Relaxed crystal structures

GdLu3S6 (P21/m), relaxed in PBE:
{"group": "P2_1/m", "cell": {"a": 10.917, "b": 3.899, "c": 11.148, "beta": 109.02}, "sites": [["Gd", "2e", 0.0467, 0.25, 0.1937], ["Lu", "2e", 0.1606, 0.25, 0.5858], ["Lu", "2e", 0.4378, 0.25, 0.3328], ["Lu", "2e", 0.6816, 0.25, 0.0011], ["S", "2e", 0.1149, 0.25, 0.9635], ["S", "2e", 0.3951, 0.25, 0.5606], ["S", "2e", 0.4769, 0.25, 0.1123], ["S", "2e", 0.7389, 0.25, 0.7732], ["S", "2e", 0.8045, 0.25, 0.2504], ["S", "2e", 0.9184, 0.25, 0.5948]]}

CsGdS2 (R-3m), relaxed in PBE:
{"group": "R-3m", "cell": {"a": 4.158, "c": 24.159}, "sites": [["Cs", "3a", 0, 0, 0], ["Gd", "3b", 0, 0, 0.5], ["S", "6c", 0, 0, 0.2274]]}

GdScS3 (Pnma), relaxed in PBE:
{"group": "Pnma", "cell": {"a": 7.068, "b": 9.545, "c": 6.431}, "sites": [["Gd", "4c", 0.1001, 0.25, 0.9603], ["Sc", "4b", 0, 0, 0.5], ["S", "4c", 0.4551, 0.25, 0.1397], ["S", "8d", 0.3144, 0.0686, 0.6772]]}

GdLu3S6 (R3), relaxed in PBE:
{"group": "R3", "cell": {"a": 6.814, "c": 18.338}, "sites": [["Gd", "3a", 0, 0, 0.351], ["Lu", "3a", 0, 0, 0.1507], ["Lu", "3a", 0, 0, 0.6488], ["Lu", "3a", 0, 0, 0.8475], ["S", "9b", 0.3046, -0.0028, 0.2473], ["S", "9b", 0.6947, -0.0142, 0.7482]]}

Cs5GdS4 (Cmc21), relaxed in PBE:
{"group": "Cmc2_1", "cell": {"a": 10.943, "b": 18.841, "c": 8.869}, "sites": [["Gd", "4a", 0, 0.3287, 0.25], ["S", "4a", 0, 0.3146, 0.5462], ["S", "4a", 0, 0.1948, 0.1528], ["S", "8b", 0.2084, 0.3897, 0.1725], ["Cs", "4a", 0, 0.1317, 0.527], ["Cs", "8b", 0.2392, 0.4372, 0.5519], ["Cs", "8b", 0.3076, 0.2319, 0.3607]]}

Cs5GdS4 (P-421c), relaxed in PBE:
{"group": "P-42_1c", "cell": {"a": 11.004, "c": 8.376}, "sites": [["Gd", "2a", 0, 0, 0], ["Cs", "2b", 0, 0, 0.5], ["Cs", "8e", 0.1942, 0.3238, -0.0289], ["S", "8e", 0.1869, 0.0579, 0.1866]]}

Cs5GdS4 (Pmmn), relaxed in PBE:
{"group": "Pmmn", "origin": 1, "cell": {"a": 10.829, "b": 10.421, "c": 8.159}, "sites": [["Gd", "2a", 0, 0, 0.2121], ["Cs", "2b", 0, 0.5, 0.1606], ["Cs", "8g", 0.3087, 0.2634, 0.2615], ["S", "4e", 0, 0.216, 0.3853], ["S", "4f", 0.2078, 0, 0.0373]]}

Cs5GdS4 (P42mc), relaxed in PBE:
{"group": "P4_2mc", "cell": {"a": 10.586, "c": 8.27}, "sites": [["Gd", "2c", 0, 0.5, 0.25], ["Cs", "2a", 0, 0, 0.1404], ["Cs", "8f", 0.3078, 0.2292, 0.2399], ["S", "4d", 0.2753, 0, 0.9118], ["S", "4e", 0.2028, 0.5, 0.072]]}

Cs5GdS4 (P-4m2), relaxed in PBE:
{"group": "P-4m2", "cell": {"a": 10.695, "c": 8.054}, "sites": [["Gd", "1a", 0, 0, 0], ["Gd", "1c", 0.5, 0.5, 0.5], ["S", "4j", 0.2185, 0, 0.8413], ["S", "4k", 0.2886, 0.5, 0.6756], ["Cs", "2g", 0, 0.5, 0.8854], ["Cs", "4h", 0.2917, 0.2917, 0], ["Cs", "4i", 0.2113, 0.2113, 0.5]]}
